Relaxed structures from a DFT study of these cases:
- an O vacancy with added N near the interface of amorphous HfO2 on amorphous In3GaZn2O8
- an O vacancy near the interface of amorphous HfO2 on amorphous In3GaZn2O8

They can include metastable forms and reference structures, such as a clean host or a free molecule. Learned potentials proposed many of the starting structures, and made any amorphous part.

A periodic cell (Ga10Hf40In30NO159Zn20, charge +2, net moment 1 μB), relaxed in r2SCAN:
260
Lattice="11 0 0 0 11 0 0 0 26.6804" pbc="T T T"
O 4.343 5.716 0.333
In 1.724 9.247 0.252
O 5.051 0.003 0.518
Ga 0.848 4.077 0.725
O 3.469 8.25 0.739
In 9.636 1.829 0.932
O 10.529 5.399 0.926
Zn 5.067 1.875 1.044
O 0.394 7.8 1.14
O 6.991 5.292 1.448
Zn 6.918 7.404 1.411
O 7.427 9.637 1.468
O 8.859 7.334 1.629
In 9.632 9.388 1.79
O 0.571 2.618 1.897
O 0.727 10.213 1.925
In 1.894 0.96 1.965
O 1.938 5.013 2.031
In 4.868 9.5 1.959
In 3.666 6.49 2.107
Zn 7.232 0.421 2.22
In 8.874 5.262 2.339
O 3.565 2.186 2.39
Zn 5.893 4.103 2.444
Ga 0.741 6.452 2.389
O 9.244 0.405 2.467
O 6.375 2.253 2.557
O 9.128 3.206 2.802
O 5.396 7.598 2.762
O 3.157 10.433 2.966
Zn 3.019 3.787 3.332
O 2.131 7.31 3.316
O 4.593 5.015 3.508
O 5.837 10.687 3.541
O 10.538 5.887 3.666
In 1.581 9.236 3.707
Zn 4.346 0.909 3.755
In 10.99 3.489 3.938
O 10.298 9.11 3.919
Zn 7.722 2.424 3.987
O 0.687 1.372 4.213
O 7.925 5.633 4.283
In 9.995 0.167 4.488
In 5.835 6.568 4.622
In 9.271 7.388 4.651
O 1.891 3.845 4.929
O 7.309 8.092 4.929
O 8.071 0.715 4.972
In 6.694 9.97 5.326
O 3.623 1.439 5.417
O 7.165 3.096 5.747
O 9.892 3.852 5.678
O 3.973 6.928 5.795
O 1.852 9.193 5.784
Ga 8.129 4.677 5.917
In 1.641 1.487 6.074
In 2.742 5.269 6.229
O 6.324 5.472 6.37
O 4.792 9.738 6.417
O 10.778 0.165 6.515
Ga 3.389 8.499 6.544
O 9.923 7.894 6.572
Ga 4.272 0.473 6.856
Zn 5.58 3.537 6.92
Zn 0.267 9.247 6.923
In 7.746 1.407 7.025
O 7.585 10.322 7.193
O 5.653 1.519 7.371
O 1.161 5.744 7.49
In 10.723 4.202 7.584
O 3.933 4.276 7.573
O 8.765 5.347 7.614
O 2.668 0.438 7.748
O 0.976 2.476 7.855
Zn 6.072 6.381 7.947
Ga 8.934 7.195 7.909
O 9.154 2.44 8.123
O 2.999 8.188 8.364
In 10.59 0.883 8.482
O 7.292 7.776 8.52
O 6.391 3.606 8.933
O 0.425 9.793 8.882
Zn 1.779 6.721 9.016
In 6.69 9.767 8.984
Zn 2.251 2.094 9.291
Zn 5.685 1.576 9.411
In 2.703 10.022 9.365
O 9.761 7.326 9.529
O 7.376 0.688 9.605
In 8.288 3.851 9.586
In 4.488 4.402 9.649
O 4.782 10.635 9.581
O 10.407 4.373 9.705
O 5.607 6.191 9.785
O 4.06 2.423 9.886
O 2.97 5.785 10.287
Ga 10.688 8.829 10.286
O 10.41 1.078 10.498
O 8.794 9.556 10.623
O 2.268 0.565 10.653
Ga 10.309 5.97 10.725
O 0.848 7.319 10.746
O 5.947 8.787 10.82
In 7.239 7.119 10.948
In 4.238 7.334 10.942
O 1.748 3.063 11.108
O 8.441 5.478 11.194
In 8.473 0.743 11.323
O 3.229 9.078 11.426
O 8.566 2.865 11.499
In 10.716 2.994 11.542
Ga 4.917 10.19 11.527
N 8.603 8.644 11.642
Zn 0.846 0.369 11.913
In 3.569 1.946 11.914
O 0.131 9.585 11.999
O 4.164 4.051 12.077
In 2.177 4.864 12.076
O 5.418 0.897 12.196
O 0.007 5.095 12.219
O 5.601 6.71 12.517
In 1.549 8.214 12.706
Zn 8.185 4.254 12.852
O 10.836 1.524 13.136
O 8.121 0.067 13.208
Ga 5.101 5.086 13.249
O 2.72 6.542 13.266
O 2.573 0.929 13.501
O 5.133 9.766 13.461
In 9.534 9.057 13.636
O 10.832 7.355 13.719
O 6.536 4.086 13.759
O 1.37 3.89 13.948
Zn 6.009 8.05 13.957
Hf 6.246 0.375 14.229
O 7.886 7.908 14.21
O 9.359 4.372 14.388
Hf 0.048 5.511 14.385
Zn 3.396 10.3 14.424
Hf 1.242 2.079 14.638
Zn 9.57 0.729 14.737
O 2.259 8.716 14.689
O 4.373 5.219 14.964
O 5.19 1.931 15.053
O 10.757 10.114 15.105
Hf 3.168 6.916 15.337
O 7.807 0.246 15.604
Zn 8.296 6.74 15.62
O 4.935 7.883 15.59
O 10.508 2.187 15.71
Hf 5.857 3.866 15.736
O 1.514 5.84 15.868
O 5.31 10.59 15.947
O 2.609 10.975 16.148
O 2.482 2.549 16.182
O 9.998 5.904 16.204
O 7.535 2.762 16.338
O 6.967 5.428 16.343
Hf 9.305 3.783 16.435
Hf 1.156 9.588 16.585
Hf 4.182 1.218 16.769
O 7.569 7.897 17.102
O 2.365 7.886 17.234
Hf 5.734 8.908 17.162
O 4.706 3.369 17.312
Hf 7.767 0.965 17.432
O 10.665 8.208 17.423
O 0.119 4.086 17.576
Hf 0.595 6.387 17.667
O 9.414 10.677 17.734
Hf 1.99 3.336 17.923
O 5.86 1.218 18.212
O 9.28 2.11 18.226
O 8.616 4.635 18.176
Hf 7.054 5.989 18.324
O 5.186 7.367 18.345
Hf 8.945 8.796 18.386
O 1.169 10.596 18.412
O 4.375 9.897 18.457
O 7.119 10.015 18.463
O 3.318 1.866 18.62
O 2.161 5.189 18.716
O 0.886 2.108 19.123
Hf 10.47 0.541 19.234
O 5.949 4.789 19.328
Hf 3.527 8.146 19.345
Hf 5.21 2.962 19.391
Hf 10.029 3.677 19.455
O 10.646 5.841 19.506
O 8.28 7.15 19.509
O 1.438 7.699 19.727
Hf 2.459 0.644 20.04
O 9.94 9.444 20.048
Hf 5.831 10.662 20.006
O 6.825 2.372 20.407
O 3.585 6.572 20.648
O 4.476 1.022 20.674
O 9.797 1.94 20.711
O 8.684 4.491 20.735
Hf 1.502 5.774 20.654
O 2.67 9.691 20.714
O 5.023 9.003 20.85
O 0.608 0.16 20.994
O 0.483 3.973 21.031
O 4.288 3.659 21.111
Hf 9.261 6.342 21.157
Hf 0.662 9.053 21.192
O 7.271 10.615 21.349
O 2.281 1.891 21.679
Hf 7.441 3.422 21.935
O 0.082 6.962 21.884
Hf 0.306 2.121 22.068
O 7.995 7.618 22.09
Hf 4.394 5.469 22.181
O 6.408 5.168 22.373
O 2.251 5.619 22.541
Hf 4.121 2.121 22.621
Hf 3.881 9.101 22.571
Hf 8.184 9.531 22.654
O 1.943 8.543 22.816
O 10.2 9.388 22.809
O 4.186 0 23.09
O 8.862 5.403 23.094
O 6.165 2.316 23.212
O 8.847 2.619 23.258
O 4.801 7.349 23.256
O 4.029 4.032 23.597
O 0.591 0.658 23.72
O 0.416 3.231 23.796
Hf 7.243 6.582 23.794
Hf 1.345 6.848 23.83
O 7.263 8.648 24.263
O 8.595 10.927 24.259
O 3.199 1.812 24.534
Hf 9.713 4.19 24.516
Hf 7.492 1.714 24.679
Hf 10.492 10.238 24.689
O 6.117 0.184 24.927
O 10.919 5.894 24.912
O 3.725 9.177 24.853
O 5.742 5.776 24.995
O 2.8 6.287 25.058
Hf 4.115 0.1 25.241
O 0.574 8.488 25.245
Hf 1.168 1.886 25.255
O 8.049 3.506 25.498
O 8.378 6.282 25.519
Hf 3.877 4.3 25.57
Hf 4.478 7.368 25.589
Hf 7.278 9.882 26.067
O 10.841 0.561 26.202
O 10.603 3.13 26.186
O 9.286 9.141 26.224
O 5.322 3.127 26.313
O 2.182 3.501 26.269
Zn 6.78 4.706 26.304
Hf 10.027 7.102 26.348
O 2.383 0.304 26.505
O 6.031 8.285 26.558
O 7.908 0.966 26.661

A periodic cell (Ga10Hf40In30NO159Zn20, charge +3), relaxed in r2SCAN:
260
Lattice="11 0 0 0 11 0 0 0 26.6804" pbc="T T T"
O 4.37 5.754 0.323
In 1.737 9.272 0.261
O 5.062 0.01 0.534
Ga 0.872 4.079 0.741
O 3.49 8.287 0.754
In 9.663 1.829 0.934
O 10.571 5.416 0.936
Zn 5.053 1.873 1.05
O 0.432 7.811 1.16
O 7.013 5.325 1.443
Zn 6.947 7.437 1.383
O 7.455 9.639 1.467
O 8.892 7.347 1.596
In 9.652 9.389 1.817
O 0.601 2.626 1.924
In 1.919 0.974 1.998
O 1.968 5.028 2.038
In 4.857 9.537 1.997
O 0.75 10.225 1.955
In 3.674 6.511 2.088
Zn 7.238 0.406 2.221
In 8.908 5.289 2.319
O 3.586 2.2 2.438
Zn 5.895 4.088 2.36
Ga 0.771 6.461 2.413
O 9.269 0.413 2.486
O 6.405 2.247 2.504
O 5.408 7.622 2.738
O 9.162 3.227 2.758
O 3.166 10.464 3.049
Zn 3.028 3.818 3.357
O 2.171 7.31 3.361
O 4.625 5.025 3.466
O 5.843 10.706 3.577
O 10.574 5.892 3.696
In 1.591 9.236 3.735
Zn 4.359 0.941 3.821
Zn 7.786 2.385 3.89
In 10.993 3.501 3.965
O 10.331 9.105 3.965
O 7.981 5.664 4.245
O 0.739 1.39 4.27
In 10.036 0.179 4.512
In 5.936 6.548 4.489
In 9.335 7.381 4.746
O 7.359 8.122 4.851
O 8.093 0.697 4.956
O 1.896 3.905 4.959
In 6.702 9.953 5.368
O 3.716 1.653 5.487
O 7.061 3.076 5.58
O 9.82 3.727 5.674
Ga 8.072 4.645 5.836
O 1.812 9.154 5.826
In 1.645 1.56 6.147
O 4.05 6.973 6.057
O 6.242 5.377 6.21
In 2.655 5.318 6.317
O 4.742 9.851 6.395
Zn 5.311 3.523 6.466
O 10.764 0.165 6.551
Ga 3.365 8.6 6.622
O 9.885 7.875 6.719
Ga 4.33 0.593 6.894
In 7.69 1.523 6.912
Zn 0.221 9.247 6.961
O 7.429 10.523 7.258
O 5.63 1.756 7.491
O 8.71 5.338 7.463
Zn 5.593 6.663 7.462
O 3.957 4.308 7.567
O 1.04 5.674 7.555
O 2.707 0.489 7.749
In 10.528 4.167 7.682
O 0.871 2.476 7.919
Ga 8.696 7.124 7.902
O 7.042 7.877 7.944
O 9.094 2.441 8.107
O 2.931 8.227 8.45
In 10.461 0.791 8.537
O 0.4 9.772 8.921
Zn 1.61 6.737 9.026
In 6.858 9.664 9.041
O 5.292 6.477 9.335
Zn 2.15 2.222 9.351
In 2.606 10.086 9.368
Zn 5.473 1.402 9.483
O 4.827 10.548 9.624
In 4.568 4.511 9.656
O 7.311 1.332 9.816
In 8.156 3.314 9.834
O 9.023 7.212 9.778
O 4.028 2.538 9.852
O 10.04 4.415 9.86
O 8.788 9.969 9.954
Ga 10.291 8.896 10.206
O 6.666 4.598 10.309
O 2.851 5.805 10.282
O 10.387 1.211 10.545
O 0.476 7.367 10.563
In 4.094 7.476 10.634
O 2.243 0.606 10.664
In 7.004 6.705 10.741
O 6.056 8.703 10.821
Ga 10.143 6.005 10.86
O 1.675 3.046 11.131
In 8.503 0.598 11.356
O 3.132 9.091 11.444
Ga 4.988 10.109 11.547
In 10.706 3.007 11.779
Zn 0.772 0.332 11.862
In 3.562 1.925 11.902
O 8.621 2.803 11.87
In 2.175 4.844 12.048
O 10.899 9.555 11.954
O 4.097 3.985 12.088
O 5.412 0.847 12.209
O 0.059 5.119 12.239
O 8.653 6.067 12.207
O 5.317 6.629 12.326
N 8.22 7.483 12.53
In 1.432 8.216 12.677
Zn 8.18 4.237 13.089
O 8.025 10.59 13.083
O 10.851 1.374 13.247
Ga 5.041 5.032 13.215
O 2.386 6.464 13.381
O 5.112 9.706 13.446
O 2.613 0.902 13.485
In 9.523 9.07 13.61
O 6.477 4.1 13.8
O 10.784 7.395 13.822
Zn 5.765 7.892 13.788
O 1.368 3.802 13.927
O 7.708 7.493 13.916
Hf 6.254 0.336 14.209
Hf 0.15 5.516 14.396
Zn 3.376 10.274 14.368
O 9.517 4.269 14.46
O 2.242 8.713 14.645
Hf 1.337 2.024 14.683
Zn 9.724 0.708 14.867
O 4.338 5.229 14.936
O 5.231 1.913 15.076
O 10.747 10.035 15.132
Hf 3.123 6.905 15.338
O 7.894 0.388 15.469
O 4.921 7.864 15.543
Zn 8.336 6.644 15.624
O 10.651 2.139 15.829
Hf 5.845 3.88 15.767
O 1.556 5.75 15.939
O 5.408 10.573 15.922
O 2.643 10.973 16.11
O 2.568 2.557 16.189
O 10.045 5.897 16.203
O 7.563 2.817 16.353
O 6.906 5.479 16.357
Hf 9.402 3.741 16.472
Hf 1.182 9.566 16.595
Hf 4.213 1.193 16.774
O 7.655 7.978 16.907
Hf 5.766 8.873 17.112
O 2.38 7.875 17.197
Hf 7.789 0.987 17.382
O 4.719 3.383 17.35
O 10.703 8.205 17.426
O 0.157 4.093 17.631
Hf 0.623 6.384 17.702
O 9.427 10.7 17.689
Hf 2.037 3.338 17.93
O 5.9 1.215 18.2
O 9.282 2.117 18.229
O 8.647 4.651 18.16
Hf 7.062 5.963 18.341
O 5.256 7.355 18.335
Hf 8.967 8.807 18.341
O 4.409 9.88 18.407
O 7.136 9.995 18.408
O 1.189 10.595 18.39
O 3.348 1.844 18.615
O 2.2 5.18 18.743
O 0.921 2.1 19.122
Hf 10.492 0.545 19.218
Hf 5.236 2.946 19.413
O 5.996 4.773 19.368
Hf 3.586 8.143 19.365
Hf 10.05 3.684 19.478
O 10.668 5.853 19.519
O 8.294 7.178 19.456
O 1.486 7.691 19.707
Hf 2.48 0.651 20.047
O 9.975 9.455 20
Hf 5.859 10.652 19.969
O 6.859 2.365 20.41
O 4.511 1.015 20.663
O 9.825 1.943 20.705
O 8.693 4.516 20.727
Hf 1.534 5.774 20.668
O 3.628 6.567 20.654
O 2.694 9.693 20.697
O 5.036 8.998 20.824
O 0.627 0.161 20.983
O 0.506 3.976 21.035
O 4.319 3.656 21.125
Hf 9.282 6.365 21.145
Hf 0.687 9.055 21.173
O 7.299 10.6 21.304
O 2.308 1.89 21.684
Hf 7.463 3.427 21.935
O 0.108 6.975 21.872
Hf 0.33 2.12 22.075
O 8.008 7.631 22.064
Hf 4.426 5.471 22.202
O 6.44 5.175 22.384
O 2.279 5.627 22.549
Hf 4.15 2.12 22.633
Hf 3.901 9.112 22.57
Hf 8.211 9.542 22.636
O 1.965 8.556 22.804
O 10.225 9.396 22.788
O 4.221 0.004 23.09
O 8.909 5.428 23.084
O 6.195 2.318 23.213
O 8.879 2.635 23.248
O 4.821 7.367 23.252
O 4.057 4.031 23.611
O 0.62 0.664 23.718
O 0.442 3.235 23.801
Hf 7.284 6.593 23.794
Hf 1.371 6.862 23.834
O 8.625 10.937 24.239
O 7.307 8.658 24.25
O 3.225 1.809 24.541
Hf 9.742 4.207 24.517
Hf 7.531 1.717 24.674
Hf 10.518 10.243 24.679
O 3.733 9.187 24.849
O 6.141 0.198 24.94
O 10.956 5.902 24.916
O 5.775 5.799 24.987
O 2.827 6.299 25.057
O 0.604 8.496 25.247
Hf 4.139 0.101 25.252
Hf 1.194 1.893 25.261
O 8.07 3.516 25.487
O 8.42 6.283 25.514
Hf 3.89 4.323 25.581
Hf 4.507 7.388 25.583
Hf 7.318 9.891 26.06
O 10.872 0.561 26.198
O 10.628 3.138 26.196
O 9.32 9.154 26.221
O 2.206 3.507 26.28
Zn 6.813 4.728 26.295
O 5.327 3.176 26.368
Hf 10.064 7.119 26.352
O 2.411 0.32 26.529
O 6.061 8.305 26.533
O 7.95 0.964 26.648

A periodic cell (Ga10Hf40In30NO159Zn20, charge +3, net moment 2 μB), relaxed in r2SCAN:
260
Lattice="11 0 0 0 11 0 0 0 26.6804" pbc="T T T"
In 1.746 9.242 0.25
O 4.374 5.712 0.335
O 5.066 0.007 0.525
Ga 0.87 4.074 0.726
O 3.487 8.245 0.752
In 9.658 1.826 0.933
O 10.551 5.393 0.93
Zn 5.076 1.877 1.041
O 0.437 7.785 1.159
Zn 6.945 7.408 1.414
O 7.005 5.297 1.46
O 7.439 9.631 1.478
O 8.887 7.334 1.652
In 9.649 9.388 1.793
O 0.595 2.618 1.907
O 0.742 10.208 1.928
In 1.913 0.954 1.95
O 1.97 5.016 2.023
In 4.887 9.495 1.956
In 3.692 6.49 2.102
Zn 7.242 0.429 2.195
In 8.9 5.253 2.33
O 3.579 2.183 2.393
Zn 5.9 4.101 2.438
Ga 0.779 6.444 2.409
O 9.258 0.4 2.467
O 6.381 2.252 2.561
O 9.144 3.199 2.804
O 5.416 7.596 2.779
O 3.168 10.426 2.971
Zn 3.029 3.786 3.321
O 2.175 7.283 3.373
O 4.608 5.021 3.529
O 5.839 10.686 3.544
O 10.57 5.871 3.672
In 1.601 9.222 3.701
Zn 4.349 0.911 3.755
In 0.002 3.491 3.943
O 10.331 9.105 3.936
Zn 7.734 2.419 3.979
O 0.681 1.385 4.236
O 7.967 5.622 4.28
In 10.003 0.166 4.481
In 5.909 6.531 4.591
In 9.303 7.377 4.643
O 1.909 3.869 4.92
O 7.337 8.082 4.939
O 8.075 0.703 4.961
In 6.704 9.96 5.302
O 3.599 1.415 5.418
O 7.178 3.082 5.746
O 9.903 3.846 5.69
O 1.858 9.155 5.796
Ga 8.143 4.665 5.924
In 1.618 1.458 6.097
O 4.144 6.93 6.081
In 2.761 5.27 6.215
O 6.373 5.458 6.361
O 10.762 0.147 6.526
O 4.828 9.746 6.532
O 9.899 7.863 6.594
Ga 3.386 8.537 6.609
Ga 4.26 0.501 6.87
Zn 5.619 3.566 6.944
Zn 0.238 9.229 6.906
In 7.739 1.392 6.999
O 7.592 10.306 7.176
O 5.652 1.528 7.386
O 1.171 5.742 7.464
In 10.732 4.208 7.584
O 3.953 4.295 7.564
O 8.773 5.32 7.641
Zn 5.667 6.548 7.727
O 2.652 0.424 7.754
O 0.941 2.459 7.873
Ga 8.832 7.18 7.885
O 9.117 2.426 8.133
O 7.16 7.747 8.446
O 2.966 8.203 8.415
In 10.539 0.872 8.496
O 0.382 9.794 8.88
In 6.51 9.769 8.853
O 6.352 3.587 9.004
Zn 1.769 6.699 8.997
Zn 2.189 2.092 9.323
Zn 5.674 1.606 9.423
In 2.657 10.034 9.392
In 8.274 3.884 9.538
O 7.314 0.618 9.596
O 5.42 6.245 9.64
O 9.622 7.357 9.553
O 4.715 10.647 9.617
In 4.436 4.387 9.652
O 10.386 4.387 9.709
O 4.008 2.4 9.884
O 2.891 5.748 10.296
Ga 10.691 8.789 10.25
O 10.301 1.058 10.52
O 2.175 0.556 10.678
Ga 10.264 5.981 10.72
In 7.108 7.047 10.69
O 0.799 7.306 10.711
O 8.735 9.54 10.66
O 5.932 8.769 10.763
In 4.139 7.306 10.985
O 1.699 3.045 11.129
O 8.38 5.542 11.176
In 8.332 0.836 11.333
O 3.193 9.083 11.447
O 8.521 2.927 11.492
Ga 4.928 10.173 11.532
In 10.669 2.997 11.551
N 8.462 8.701 11.565
Zn 0.731 0.348 11.903
In 3.551 1.922 11.915
O 0.008 9.542 12.001
O 4.137 4.038 12.062
In 2.139 4.846 12.089
O 5.44 0.894 12.184
O 10.955 5.108 12.22
O 5.605 6.683 12.452
In 1.51 8.226 12.714
Zn 8.156 4.326 12.851
O 10.811 1.53 13.154
Ga 5.081 5.076 13.23
O 2.732 6.565 13.21
O 8.125 10.975 13.164
O 5.134 9.758 13.447
O 2.576 0.94 13.515
O 6.517 4.085 13.747
O 10.796 7.378 13.715
In 9.537 9.107 13.744
O 1.354 3.919 13.947
Zn 6.016 8.029 13.905
Hf 6.261 0.366 14.238
O 7.899 7.945 14.205
O 9.333 4.392 14.386
Hf 0.019 5.53 14.39
Zn 3.391 10.303 14.407
Hf 1.254 2.108 14.637
O 2.258 8.717 14.666
Zn 9.607 0.78 14.757
O 4.363 5.226 14.945
O 5.205 1.924 15.048
O 10.797 10.157 15.122
Hf 3.175 6.931 15.322
O 7.861 0.287 15.566
Zn 8.285 6.746 15.613
O 4.954 7.885 15.561
O 10.533 2.232 15.717
Hf 5.859 3.869 15.733
O 1.506 5.871 15.841
O 5.377 10.59 15.948
O 2.491 2.532 16.179
O 9.993 5.915 16.204
O 2.67 10.942 16.161
O 7.535 2.77 16.341
O 6.974 5.43 16.338
Hf 9.299 3.802 16.446
Hf 1.19 9.591 16.619
Hf 4.208 1.21 16.776
O 7.589 7.899 17.095
O 2.39 7.891 17.22
Hf 5.751 8.895 17.155
O 4.711 3.367 17.305
Hf 7.784 0.967 17.426
O 10.684 8.213 17.42
O 0.132 4.102 17.574
Hf 0.611 6.387 17.669
O 9.429 10.681 17.731
Hf 2.002 3.333 17.922
O 5.879 1.219 18.211
O 9.283 2.115 18.225
O 8.626 4.643 18.183
Hf 7.062 5.993 18.329
O 5.205 7.356 18.338
Hf 8.963 8.797 18.39
O 4.402 9.889 18.45
O 1.19 10.602 18.416
O 7.136 10.014 18.451
O 3.332 1.862 18.619
O 2.176 5.189 18.706
O 0.893 2.111 19.117
Hf 10.48 0.545 19.241
O 5.964 4.786 19.327
Hf 5.226 2.961 19.395
Hf 3.557 8.143 19.358
Hf 10.047 3.682 19.459
O 10.662 5.847 19.506
O 8.291 7.155 19.51
O 1.464 7.699 19.72
Hf 2.477 0.646 20.049
O 9.964 9.447 20.042
Hf 5.849 10.657 20.003
O 6.84 2.37 20.409
O 3.607 6.562 20.647
O 4.494 1.016 20.675
O 9.812 1.943 20.712
O 8.703 4.493 20.74
Hf 1.523 5.774 20.655
O 2.686 9.693 20.717
O 5.035 8.996 20.847
O 0.623 0.163 20.994
O 0.503 3.974 21.027
O 4.309 3.655 21.115
Hf 9.279 6.345 21.16
Hf 0.681 9.052 21.195
O 7.29 10.604 21.343
O 2.298 1.892 21.683
Hf 7.46 3.416 21.938
O 0.105 6.964 21.88
Hf 0.323 2.122 22.072
O 8.014 7.619 22.095
Hf 4.417 5.466 22.187
O 6.433 5.165 22.379
O 2.272 5.618 22.541
Hf 4.142 2.119 22.626
Hf 3.897 9.101 22.576
Hf 8.199 9.531 22.662
O 1.96 8.544 22.821
O 10.215 9.389 22.81
O 8.892 5.407 23.1
O 4.21 10.997 23.094
O 6.186 2.312 23.218
O 8.866 2.619 23.266
O 4.812 7.349 23.26
O 4.05 4.03 23.601
O 0.608 0.656 23.721
O 0.437 3.23 23.799
Hf 7.274 6.577 23.801
Hf 1.368 6.843 23.833
O 7.283 8.643 24.273
O 8.613 10.924 24.27
O 3.22 1.81 24.537
Hf 9.734 4.19 24.524
Hf 7.51 1.715 24.688
Hf 10.511 10.236 24.692
O 6.138 0.18 24.935
O 10.947 5.89 24.919
O 3.74 9.175 24.861
O 5.769 5.779 24.996
O 2.822 6.282 25.066
Hf 4.136 0.098 25.244
Hf 1.188 1.885 25.254
O 0.592 8.482 25.254
O 8.072 3.504 25.51
O 8.408 6.279 25.531
Hf 3.896 4.296 25.573
Hf 4.502 7.364 25.585
Hf 7.3 9.876 26.07
O 10.862 0.559 26.206
O 10.627 3.127 26.191
O 9.309 9.136 26.238
O 5.346 3.128 26.315
O 2.206 3.493 26.276
Zn 6.8 4.708 26.311
Hf 10.061 7.097 26.357
O 2.402 0.299 26.509
O 6.044 8.287 26.57
O 7.923 0.961 26.675
